Relaxed structures: NiSn with Au on 4 of 10 Ni sites and Ga on 4 of 10 Sn sites

The cell and atoms relaxed within their starting symmetry. The learned potential PET-MAD chose the sites of any additives.

The crystal (Au4Ga4Ni6Sn6), relaxed in r2SCAN:
{"group": "P-1", "cell": {"a": 6.51, "b": 6.898, "c": 8.585, "alpha": 113.51, "beta": 93.09, "gamma": 90.29}, "sites": [["Au", "2i", 0.2214, 0.6114, 0.2207], ["Au", "2i", 0.4241, 0.2141, 0.4247], ["Ga", "2i", 0.2097, 0.5917, 0.5243], ["Ga", "2i", 0.4115, 0.1939, 0.7244], ["Ni", "1a", 0, 0, 0], ["Ni", "1e", 0.5, 0.5, 0], ["Ni", "2i", 0.1029, 0.3064, 0.6029], ["Ni", "2i", 0.2981, 0.9037, 0.7953], ["Sn", "2i", 0.0384, 0.9963, 0.3058], ["Sn", "2i", 0.161, 0.6266, 0.8937], ["Sn", "2i", 0.3556, 0.2006, 0.0901]]}
